Relaxed structures from a DFT study of the coincidence interface of Si-terminated CoSi2(111) with Ti(0001)

They can include metastable forms and reference structures, such as a clean host or a free molecule. Learned potentials proposed many of the starting structures, and made any amorphous part.

A slab (Co35Si70Ti48), relaxed in r2SCAN with the first 33 atoms held:
153
Lattice="9.3964 3.255 0 -7.5171 6.51 0 0 0 36.3883" pbc="T T F"
Ti -2.581 3.977 13.904
Ti -0.261 5.552 13.904
Ti -2.785 6.773 13.904
Ti 3.939 2.815 14.061
Ti 2.345 4.963 14.061
Ti 5.003 5.27 14.061
Ti 0.182 2.941 14.253
Ti -5.063 4.899 14.253
Ti -0.745 8.462 14.253
Ti 1.877 1.007 14.86
Ti 7.599 4.387 14.86
Ti 1.811 7.653 14.86
Si 1.961 3.299 16.136
Si 5.572 3.314 16.136
Si 3.754 6.434 16.136
Si 0.004 0.009 16.227
Si -1.722 3.299 16.195
Si -3.802 6.369 16.195
Si -0.103 6.635 16.195
Co 3.777 2.088 16.721
Co -1.876 5.434 16.736
Co 1.796 5.467 16.721
Co 5.713 5.493 16.721
Co 0.104 2.149 16.827
Co -5.71 5.362 16.827
Co -0.02 8.791 16.827
Si -3.764 4.343 17.641
Si 0.014 4.344 17.641
Si 3.762 4.349 17.571
Si -1.876 7.616 17.641
Si 1.923 1.046 17.67
Si 7.543 4.409 17.67
Si 1.821 7.593 17.67
Ti 3.762 4.349 7.005
Ti -0.953 2.639 7.118
Ti -1.876 5.434 7.072
Ti -4.758 6.033 7.118
Ti 0.084 7.631 7.118
Ti 1.854 2.114 7.153
Ti 6.652 3.814 7.153
Ti 2.781 7.12 7.153
Ti 4.781 1.695 7.36
Ti 0.954 4.795 7.36
Ti 5.552 6.558 7.36
Ti 0.004 0.009 7.554
Ti -2.051 3.819 9.336
Ti -0.389 6.09 9.336
Ti -3.186 6.393 9.336
Ti 3.28 2.835 9.361
Ti 0.571 3.104 9.428
Ti -5.117 4.481 9.428
Ti 5.315 4.689 9.361
Ti 2.692 5.524 9.361
Ti -1.081 8.718 9.428
Ti 1.625 0.593 9.658
Ti 8.084 4.376 9.658
Ti 1.578 8.078 9.658
Ti 4.74 1.704 11.547
Ti 0.982 4.825 11.547
Ti 5.564 6.519 11.547
Ti 3.762 4.349 11.713
Ti -1.876 5.434 11.715
Ti -1.007 2.716 11.892
Ti -4.664 6.041 11.892
Ti 0.044 7.545 11.892
Ti 1.901 2.165 12.044
Ti 6.585 3.829 12.044
Ti 2.802 7.054 12.044
Ti 0.004 0.009 12.68
Si 0.028 2.182 19.146
Si 3.768 2.168 19.102
Si -5.644 5.412 19.146
Si -1.876 5.434 19.102
Si 1.87 5.435 19.102
Si 5.648 5.445 19.102
Si -0.01 8.709 19.146
Co 3.762 4.349 19.836
Co 1.905 1.086 19.918
Co -3.75 4.348 19.905
Co 0.002 4.354 19.905
Co 7.517 4.372 19.918
Co -1.879 7.6 19.905
Co 1.865 7.589 19.918
Si 0.004 0.009 20.672
Si -1.874 3.278 20.683
Si 1.89 3.267 20.664
Si 5.635 3.269 20.664
Si -3.744 6.511 20.683
Si -0.009 6.514 20.683
Si 3.762 6.512 20.664
Si 1.886 1.092 22.215
Si -3.754 4.347 22.21
Si 3.762 4.349 22.173
Si 0.005 4.351 22.21
Si 7.521 4.353 22.215
Si -1.878 7.605 22.21
Si 1.88 7.603 22.215
Co 0.004 0.009 22.97
Co -1.872 3.265 22.982
Co 1.889 3.266 22.965
Co 5.637 3.268 22.965
Co -3.756 6.516 22.982
Co 0.001 6.522 22.982
Co 3.761 6.513 22.965
Si 0.009 2.18 23.73
Si 3.764 2.18 23.728
Si -5.637 5.429 23.73
Si -1.876 5.434 23.737
Si 1.883 5.432 23.728
Si 5.64 5.435 23.728
Si 0.001 8.694 23.73
Si 0.004 0.009 25.275
Si -1.875 3.265 25.283
Si 1.884 3.266 25.273
Si 5.64 3.265 25.273
Si -3.754 6.518 25.283
Si 0.002 6.52 25.283
Si 3.763 6.518 25.273
Co 0.006 2.18 26.031
Co 3.762 2.179 26.029
Co -5.635 5.432 26.031
Co -1.876 5.434 26.037
Co 1.883 5.434 26.029
Co 5.642 5.434 26.029
Co 0.002 8.691 26.031
Si 1.883 1.093 26.816
Si -3.756 4.348 26.819
Si 0.005 4.349 26.819
Si 3.762 4.349 26.814
Si 7.522 4.35 26.816
Si -1.876 7.606 26.819
Si 1.882 7.605 26.816
Si 0.005 2.179 28.335
Si 3.762 2.179 28.334
Si -5.635 5.434 28.335
Si -1.876 5.434 28.339
Si 1.883 5.435 28.334
Si 5.642 5.434 28.334
Si 0.004 8.69 28.335
Co 1.884 1.093 29.102
Co -3.755 4.348 29.104
Co 0.005 4.349 29.104
Co 3.762 4.349 29.099
Co 7.521 4.35 29.102
Co -1.876 7.605 29.104
Co 1.882 7.604 29.102
Si 0.004 0.009 29.755
Si -1.875 3.265 29.756
Si 1.884 3.263 29.754
Si 5.642 3.265 29.754
Si -3.755 6.519 29.756
Si 0.003 6.519 29.756
Si 3.761 6.519 29.754

A slab (Co35Si70Ti48, net moment 16.6 μB), relaxed in r2SCAN with the first 33 atoms held:
153
Lattice="9.3964 3.255 0 -7.5171 6.51 0 0 0 36.3883" pbc="T T F"
Ti -2.58 3.977 13.904
Ti -0.26 5.552 13.904
Ti -2.784 6.773 13.904
Ti 3.94 2.814 14.061
Ti 2.346 4.963 14.061
Ti 5.004 5.27 14.061
Ti 0.183 2.941 14.253
Ti -5.062 4.899 14.253
Ti -0.744 8.462 14.253
Ti 1.878 1.007 14.86
Ti 7.6 4.387 14.86
Ti 1.812 7.653 14.86
Si 1.962 3.299 16.136
Si 5.573 3.314 16.136
Si 3.755 6.434 16.136
Si 0.005 0.009 16.227
Si -1.721 3.299 16.195
Si -3.801 6.369 16.195
Si -0.102 6.635 16.195
Co 3.778 2.088 16.721
Co -1.875 5.434 16.736
Co 1.797 5.467 16.721
Co 5.714 5.493 16.721
Co 0.105 2.149 16.827
Co -5.709 5.362 16.827
Co -0.02 8.791 16.827
Si -3.763 4.343 17.641
Si 0.015 4.344 17.641
Si 3.763 4.349 17.571
Si -1.876 7.615 17.641
Si 1.924 1.046 17.67
Si 7.544 4.408 17.67
Si 1.822 7.593 17.67
Ti 4.748 1.672 7.055
Ti -0.952 2.663 7.143
Ti 3.763 4.349 7.059
Ti 0.952 4.835 7.055
Ti -1.875 5.434 7.089
Ti -4.736 6.021 7.143
Ti 5.59 6.541 7.055
Ti 0.064 7.619 7.143
Ti 1.882 2.109 7.182
Ti 6.644 3.84 7.182
Ti 2.764 7.099 7.182
Ti 0.005 0.009 7.387
Ti 6.267 2.175 9.317
Ti 3.417 2.729 9.305
Ti 0.629 3.268 9.317
Ti -2.206 3.783 9.281
Ti -5.002 4.349 9.317
Ti 5.34 4.859 9.305
Ti 2.533 5.459 9.305
Ti -0.279 5.973 9.281
Ti -3.139 6.546 9.281
Ti 1.555 0.588 9.58
Ti 8.125 4.317 9.58
Ti 1.61 8.142 9.58
Ti 4.793 1.744 11.636
Ti 0.992 4.76 11.636
Ti 5.505 6.544 11.636
Ti 3.763 4.349 11.656
Ti -1.875 5.434 11.686
Ti -0.971 2.746 11.82
Ti -4.655 5.996 11.82
Ti 0.002 7.561 11.82
Ti 1.922 2.113 12.034
Ti 6.621 3.873 12.034
Ti 2.747 7.062 12.034
Ti 0.005 0.009 12.685
Si 0.029 2.181 19.146
Si 3.77 2.167 19.101
Si -5.644 5.413 19.146
Si -1.875 5.434 19.102
Si 1.871 5.434 19.101
Si 5.649 5.446 19.101
Si -0.009 8.709 19.146
Co 3.763 4.349 19.835
Co 1.906 1.087 19.918
Co -3.749 4.349 19.905
Co 0.003 4.353 19.905
Co 7.517 4.372 19.918
Co -1.877 7.6 19.905
Co 1.866 7.589 19.918
Si 0.005 0.009 20.671
Si -1.873 3.278 20.683
Si 1.891 3.267 20.664
Si 5.636 3.269 20.664
Si -3.743 6.511 20.683
Si -0.008 6.513 20.683
Si 3.763 6.511 20.664
Si 1.887 1.092 22.215
Si -3.753 4.347 22.21
Si 3.763 4.349 22.173
Si 0.006 4.351 22.21
Si 7.522 4.353 22.215
Si -1.877 7.605 22.21
Si 1.881 7.603 22.215
Co 0.005 0.009 22.971
Co -1.871 3.265 22.983
Co 1.89 3.266 22.965
Co 5.638 3.268 22.965
Co -3.755 6.515 22.983
Co 0.002 6.521 22.983
Co 3.762 6.513 22.965
Si 0.01 2.18 23.73
Si 3.765 2.18 23.728
Si -5.636 5.429 23.73
Si -1.875 5.434 23.737
Si 1.884 5.432 23.728
Si 5.641 5.435 23.728
Si 0.001 8.694 23.73
Si 0.005 0.009 25.276
Si -1.874 3.265 25.283
Si 1.885 3.265 25.273
Si 5.641 3.265 25.273
Si -3.753 6.518 25.283
Si 0.003 6.519 25.283
Si 3.764 6.517 25.273
Co 0.007 2.18 26.031
Co 3.763 2.179 26.029
Co -5.634 5.432 26.031
Co -1.875 5.434 26.037
Co 1.884 5.434 26.029
Co 5.642 5.434 26.029
Co 0.003 8.691 26.031
Si 1.884 1.093 26.816
Si -3.755 4.348 26.819
Si 0.006 4.349 26.819
Si 3.763 4.349 26.814
Si 7.523 4.35 26.816
Si -1.875 7.605 26.819
Si 1.883 7.604 26.816
Si 0.006 2.179 28.335
Si 3.763 2.179 28.334
Si -5.634 5.433 28.335
Si -1.875 5.434 28.339
Si 1.884 5.434 28.334
Si 5.643 5.434 28.334
Si 0.004 8.69 28.335
Co 1.885 1.093 29.102
Co -3.755 4.348 29.104
Co 0.006 4.349 29.104
Co 3.763 4.349 29.099
Co 7.522 4.35 29.102
Co -1.875 7.605 29.104
Co 1.883 7.604 29.102
Si 0.005 0.009 29.754
Si -1.874 3.264 29.755
Si 1.885 3.263 29.754
Si 5.643 3.265 29.754
Si -3.754 6.519 29.755
Si 0.004 6.519 29.755
Si 3.762 6.519 29.754

A slab (Co35Si70Ti48, net moment 2.7 μB), relaxed in r2SCAN with the first 33 atoms held:
153
Lattice="9.3964 3.255 0 -7.5171 6.51 0 0 0 36.1042" pbc="T T F"
Ti -2.584 3.976 16.654
Ti -0.265 5.551 16.654
Ti -2.789 6.772 16.654
Ti 3.935 2.813 16.811
Ti 2.341 4.962 16.811
Ti 4.999 5.269 16.811
Ti 0.178 2.94 17.004
Ti -5.067 4.898 17.004
Ti -0.749 8.461 17.004
Ti 1.873 1.006 17.61
Ti 7.596 4.386 17.61
Ti 1.807 7.652 17.61
Si -1.726 3.298 18.946
Si 1.957 3.298 18.886
Si 5.569 3.313 18.886
Si -3.806 6.368 18.946
Si 3.75 6.433 18.886
Si -0.107 6.634 18.946
Si 0 0.008 18.977
Co 3.773 2.087 19.471
Co -1.879 5.433 19.487
Co 1.793 5.466 19.471
Co 5.709 5.492 19.471
Co 0.1 2.148 19.577
Co -5.714 5.361 19.577
Co -0.024 8.79 19.577
Si 3.758 4.348 20.321
Si 1.92 1.045 20.42
Si -3.768 4.342 20.391
Si 0.01 4.343 20.391
Si 7.539 4.407 20.42
Si -1.88 7.615 20.391
Si 1.817 7.592 20.42
Si -1.879 5.433 6.647
Si -0.035 2.147 6.652
Si 3.768 2.155 6.739
Si 1.854 5.437 6.739
Si -5.648 5.479 6.652
Si 5.653 5.453 6.739
Si 0.045 8.674 6.652
Co 3.758 4.348 7.298
Co 1.841 1.104 7.444
Co -0.074 4.3 7.435
Co 7.527 4.309 7.444
Co -3.763 4.436 7.435
Co -1.801 7.564 7.435
Co 1.908 7.631 7.444
Si 5.63 3.235 7.94
Si 1.858 3.284 7.94
Si 3.787 6.526 7.94
Si -1.996 3.248 8.015
Si 0.071 6.425 8.015
Si -3.713 6.627 8.015
Si 0 0.008 8.195
Ti -0.154 2.373 9.426
Ti -1.879 5.433 9.435
Ti -5.393 5.469 9.426
Ti -0.092 8.458 9.426
Ti 3.758 4.348 9.805
Ti 2.272 1.659 9.947
Ti 6.83 4.405 9.947
Ti 2.173 6.98 9.947
Ti 4.905 1.737 9.995
Ti 0.924 4.661 9.995
Ti 5.447 6.647 9.995
Ti 0 0.008 10.815
Ti -1.845 3.818 11.828
Ti -3.295 6.211 11.828
Ti -0.498 6.27 11.828
Ti 6.496 2.332 12.158
Ti 3.317 2.811 12.171
Ti 0.643 2.985 12.158
Ti 5.31 4.735 12.171
Ti 2.648 5.499 12.171
Ti 4.136 7.727 12.158
Ti 1.651 0.616 12.667
Ti 8.045 4.389 12.667
Ti 1.58 8.04 12.667
Ti -3.699 3.317 14.128
Ti 0.864 4.916 14.128
Ti -2.803 8.067 14.128
Ti -1.879 5.433 14.273
Ti 3.758 4.348 14.536
Ti -1.053 2.724 14.672
Ti -4.639 6.072 14.672
Ti 0.054 7.504 14.672
Ti 1.894 2.263 14.819
Ti 6.497 3.777 14.819
Ti 2.884 7.006 14.819
Ti 0 0.008 15.517
Si 0.024 2.18 21.901
Si 3.764 2.167 21.854
Si -5.648 5.412 21.901
Si -1.879 5.433 21.856
Si 1.867 5.434 21.854
Si 5.645 5.444 21.854
Si -0.014 8.708 21.901
Co 3.758 4.348 22.578
Co 1.901 1.086 22.663
Co -3.753 4.347 22.65
Co -0.002 4.354 22.65
Co 7.513 4.37 22.663
Co -1.883 7.599 22.65
Co 1.862 7.588 22.663
Si 0 0.008 23.419
Si -1.878 3.276 23.423
Si 1.888 3.268 23.406
Si 5.629 3.268 23.406
Si -3.749 6.51 23.423
Si -0.012 6.513 23.423
Si 3.758 6.508 23.406
Si 3.758 4.348 24.919
Si 1.881 1.089 24.966
Si -3.758 4.345 24.962
Si 0.003 4.35 24.962
Si 7.519 4.352 24.966
Si -1.882 7.605 24.962
Si 1.875 7.603 24.966
Co 0 0.008 25.712
Co -1.875 3.264 25.72
Co 1.885 3.263 25.703
Co 5.635 3.268 25.703
Co -3.76 6.514 25.72
Co -0.003 6.522 25.72
Co 3.756 6.513 25.703
Si 0.006 2.178 26.496
Si 3.761 2.179 26.488
Si -5.641 5.428 26.496
Si -1.879 5.433 26.497
Si 1.879 5.431 26.488
Si 5.636 5.434 26.488
Si -0.003 8.694 26.496
Si 0 0.008 28.014
Si -1.879 3.263 28.021
Si 1.88 3.263 28.01
Si 5.637 3.264 28.01
Si -3.759 6.518 28.021
Si 0 6.519 28.021
Si 3.758 6.517 28.01
Co 0.002 2.179 28.783
Co 3.759 2.179 28.775
Co -5.638 5.431 28.783
Co -1.879 5.433 28.783
Co 1.88 5.432 28.775
Co 5.637 5.433 28.775
Co -0.002 8.69 28.783
Si 1.88 1.093 29.435
Si -3.76 4.346 29.435
Si 0.002 4.348 29.435
Si 3.758 4.348 29.432
Si 7.517 4.349 29.435
Si -1.881 7.605 29.435
Si 1.878 7.603 29.435

A slab (Co35Si70Ti48), relaxed in r2SCAN with the first 33 atoms held:
153
Lattice="9.3964 3.255 0 -7.5171 6.51 0 0 0 35.7087" pbc="T T F"
Ti -2.582 3.976 13.225
Ti -0.262 5.551 13.225
Ti -2.786 6.772 13.225
Ti 3.938 2.813 13.381
Ti 2.344 4.962 13.381
Ti 5.002 5.268 13.381
Ti 0.181 2.94 13.574
Ti -5.064 4.898 13.574
Ti -0.746 8.461 13.574
Ti 1.876 1.006 14.18
Ti 7.598 4.386 14.18
Ti 1.81 7.652 14.18
Si 0.003 0.008 15.548
Si -1.723 3.297 15.516
Si 1.96 3.298 15.456
Si 5.571 3.313 15.456
Si -3.803 6.368 15.516
Si 3.753 6.433 15.456
Si -0.104 6.634 15.516
Co 3.776 2.086 16.041
Co 1.795 5.466 16.041
Co 5.712 5.491 16.041
Co 0.103 2.148 16.147
Co -5.711 5.361 16.147
Co -1.877 5.433 16.057
Co -0.022 8.79 16.147
Si 3.761 4.348 16.891
Si 1.922 1.044 16.991
Si -3.765 4.341 16.962
Si 0.013 4.343 16.962
Si 7.541 4.407 16.991
Si -1.878 7.614 16.962
Si 1.82 7.592 16.991
Ti 3.728 4.347 6.33
Ti 1.85 2.124 6.45
Ti -1.911 5.415 6.397
Ti -4.751 6.026 6.405
Ti 0.074 7.65 6.438
Ti -0.976 2.633 6.471
Ti 6.647 3.796 6.452
Ti 2.762 7.12 6.5
Ti 4.767 1.691 6.682
Ti 0.961 4.787 6.683
Ti 5.554 6.572 6.68
Ti -0.008 0.008 6.873
Ti -0.397 6.089 8.639
Ti 3.266 2.838 8.68
Ti 0.563 3.095 8.75
Ti -2.057 3.819 8.679
Ti -5.124 4.486 8.744
Ti 5.308 4.69 8.667
Ti 2.686 5.53 8.699
Ti -3.196 6.391 8.657
Ti -1.094 8.718 8.748
Ti 1.625 0.593 8.961
Ti 8.073 4.372 8.981
Ti 1.569 8.084 8.993
Ti 4.724 1.702 10.863
Ti 0.968 4.825 10.862
Ti 5.551 6.513 10.869
Ti 3.759 4.342 11.035
Ti -1.876 5.437 11.038
Ti -1.015 2.706 11.224
Ti -4.671 6.034 11.207
Ti 0.031 7.539 11.206
Ti 1.895 2.161 11.36
Ti 6.576 3.824 11.358
Ti 2.792 7.055 11.37
Ti -0.003 0.005 12.005
Si 3.767 2.167 18.422
Si -1.877 5.433 18.423
Si 1.869 5.433 18.422
Si 5.647 5.444 18.422
Si 0.027 2.18 18.467
Si -5.645 5.411 18.467
Si -0.011 8.707 18.467
Co 1.904 1.085 19.238
Co -3.751 4.347 19.225
Co 3.761 4.348 19.156
Co 0.001 4.353 19.225
Co 7.516 4.371 19.238
Co -1.88 7.599 19.225
Co 1.864 7.588 19.238
Si 0.003 0.008 19.992
Si -1.875 3.277 20.004
Si 1.889 3.266 19.985
Si 5.634 3.267 19.985
Si -3.745 6.51 20.004
Si -0.01 6.512 20.004
Si 3.761 6.51 19.985
Si 1.885 1.091 21.536
Si -3.755 4.346 21.53
Si 3.762 4.348 21.494
Si 0.005 4.35 21.53
Si 7.521 4.352 21.536
Si -1.879 7.603 21.53
Si 1.879 7.602 21.536
Co 0.003 0.008 22.291
Co -1.873 3.264 22.303
Co 1.888 3.265 22.285
Co 5.636 3.267 22.285
Co -3.756 6.515 22.303
Co 0 6.521 22.303
Co 3.76 6.512 22.285
Si 3.763 2.179 23.049
Si 1.882 5.431 23.049
Si 5.639 5.434 23.049
Si 0.009 2.179 23.051
Si -5.637 5.428 23.051
Si -1.876 5.433 23.058
Si 0 8.693 23.051
Si 0.003 0.008 24.596
Si -1.875 3.264 24.603
Si 1.884 3.264 24.593
Si 5.639 3.264 24.593
Si -3.755 6.517 24.604
Si 0.002 6.519 24.603
Si 3.762 6.517 24.593
Co 3.762 2.178 25.35
Co 1.883 5.433 25.35
Co 5.641 5.433 25.35
Co 0.006 2.179 25.351
Co -5.635 5.431 25.351
Co -1.876 5.433 25.358
Co 0.001 8.69 25.351
Si 1.883 1.092 26.137
Si -3.756 4.347 26.14
Si 0.005 4.348 26.139
Si 3.762 4.348 26.135
Si 7.521 4.349 26.137
Si -1.877 7.605 26.14
Si 1.881 7.604 26.137
Si 0.004 2.178 27.656
Si 3.761 2.178 27.655
Si -5.635 5.433 27.656
Si -1.876 5.434 27.66
Si 1.882 5.434 27.655
Si 5.642 5.433 27.655
Si 0.003 8.689 27.656
Co 1.883 1.092 28.423
Co -3.756 4.347 28.425
Co 0.004 4.348 28.425
Co 3.762 4.349 28.42
Co 7.521 4.349 28.423
Co -1.877 7.605 28.425
Co 1.881 7.603 28.423
Si 0.003 0.008 29.076
Si -1.876 3.264 29.076
Si 1.883 3.263 29.074
Si 5.641 3.265 29.074
Si -3.755 6.518 29.076
Si 0.003 6.518 29.076
Si 3.761 6.518 29.074

A slab (Co35Si70Ti48, net moment 16.6 μB), relaxed in r2SCAN with the first 33 atoms held:
153
Lattice="9.3964 3.255 0 -7.5171 6.51 0 0 0 35.7087" pbc="T T F"
Ti -2.581 3.975 13.225
Ti -0.262 5.55 13.225
Ti -2.785 6.771 13.225
Ti 3.939 2.812 13.381
Ti 2.344 4.961 13.381
Ti 5.002 5.268 13.381
Ti 0.181 2.939 13.574
Ti -5.064 4.897 13.574
Ti -0.746 8.46 13.574
Ti 1.876 1.005 14.18
Ti 7.599 4.385 14.18
Ti 1.81 7.651 14.18
Si 0.003 0.007 15.548
Si -1.722 3.297 15.516
Si 1.96 3.297 15.456
Si 5.572 3.312 15.456
Si -3.802 6.367 15.516
Si 3.753 6.432 15.456
Si -0.104 6.633 15.516
Co 3.777 2.086 16.041
Co 1.796 5.465 16.041
Co 5.713 5.491 16.041
Co 0.103 2.147 16.147
Co -5.711 5.36 16.147
Co -1.876 5.432 16.057
Co -0.021 8.789 16.147
Si 3.762 4.347 16.891
Si 1.923 1.044 16.991
Si -3.765 4.341 16.962
Si 0.013 4.342 16.962
Si 7.542 4.406 16.991
Si -1.877 7.613 16.962
Si 1.82 7.591 16.991
Ti 4.746 1.67 6.374
Ti 3.762 4.347 6.388
Ti 0.951 4.834 6.374
Ti -1.876 5.432 6.408
Ti 5.588 6.538 6.374
Ti 1.882 2.108 6.503
Ti -0.952 2.66 6.464
Ti 6.641 3.839 6.503
Ti -4.739 6.017 6.464
Ti 2.762 7.094 6.503
Ti 0.062 7.618 6.464
Ti 0.003 0.007 6.708
Ti 6.263 2.174 8.636
Ti 3.417 2.724 8.63
Ti 0.629 3.267 8.636
Ti -2.207 3.782 8.6
Ti -5.003 4.345 8.636
Ti 5.34 4.86 8.63
Ti 2.529 5.457 8.63
Ti -0.282 5.97 8.6
Ti -3.139 6.544 8.6
Ti 1.552 0.586 8.9
Ti 8.124 4.314 8.9
Ti 1.609 8.141 8.9
Ti 4.792 1.741 10.957
Ti 3.762 4.347 10.978
Ti 0.99 4.758 10.957
Ti -1.876 5.432 11.006
Ti 5.504 6.542 10.957
Ti -0.972 2.744 11.14
Ti -4.656 5.994 11.14
Ti 0 7.559 11.14
Ti 1.92 2.11 11.357
Ti 6.62 3.871 11.357
Ti 2.745 7.06 11.357
Ti 0.003 0.007 12.006
Si 3.768 2.165 18.422
Si -1.876 5.432 18.423
Si 1.869 5.432 18.422
Si 5.648 5.444 18.422
Si 0.027 2.179 18.466
Si -5.645 5.411 18.466
Si -0.01 8.707 18.466
Co 1.905 1.085 19.239
Co -3.751 4.347 19.226
Co 3.762 4.347 19.156
Co 0.001 4.351 19.226
Co 7.516 4.37 19.239
Co -1.879 7.598 19.226
Co 1.865 7.587 19.239
Si 0.003 0.007 19.992
Si -1.875 3.276 20.004
Si 1.89 3.265 19.984
Si 5.635 3.267 19.984
Si -3.744 6.509 20.004
Si -0.009 6.511 20.004
Si 3.761 6.509 19.984
Si 1.885 1.09 21.535
Si -3.755 4.345 21.53
Si 0.005 4.349 21.53
Si 3.762 4.347 21.493
Si 7.521 4.351 21.535
Si -1.879 7.603 21.53
Si 1.879 7.601 21.535
Co 0.003 0.007 22.291
Co -1.873 3.263 22.303
Co 1.888 3.264 22.285
Co 5.636 3.266 22.285
Co -3.756 6.513 22.303
Co 0 6.519 22.303
Co 3.76 6.511 22.285
Si 3.763 2.178 23.048
Si 1.882 5.43 23.048
Si 5.64 5.433 23.048
Si 0.009 2.178 23.051
Si -5.637 5.427 23.051
Si -1.876 5.432 23.057
Si 0 8.692 23.051
Si 0.003 0.007 24.596
Si -1.875 3.263 24.604
Si 1.884 3.263 24.594
Si 5.639 3.263 24.594
Si -3.755 6.516 24.604
Si 0.002 6.517 24.604
Si 3.762 6.516 24.594
Co 3.762 2.177 25.349
Co 1.883 5.432 25.349
Co 5.641 5.432 25.349
Co 0.006 2.178 25.351
Co -5.635 5.43 25.351
Co -1.876 5.432 25.358
Co 0.001 8.689 25.351
Si 1.883 1.091 26.136
Si -3.756 4.346 26.139
Si 0.004 4.347 26.139
Si 3.762 4.347 26.134
Si 7.521 4.348 26.136
Si -1.877 7.603 26.139
Si 1.881 7.602 26.136
Si 0.004 2.177 27.656
Si 3.762 2.177 27.655
Si -5.635 5.431 27.656
Si -1.876 5.432 27.66
Si 1.882 5.432 27.655
Si 5.641 5.432 27.655
Si 0.003 8.688 27.656
Co 1.883 1.091 28.422
Co -3.756 4.346 28.424
Co 0.004 4.347 28.424
Co 3.762 4.347 28.419
Co 7.521 4.348 28.422
Co -1.877 7.603 28.424
Co 1.881 7.602 28.422
Si 0.003 0.007 29.075
Si -1.876 3.262 29.076
Si 1.883 3.261 29.074
Si 5.641 3.263 29.074
Si -3.755 6.517 29.076
Si 0.003 6.517 29.076
Si 3.761 6.517 29.074
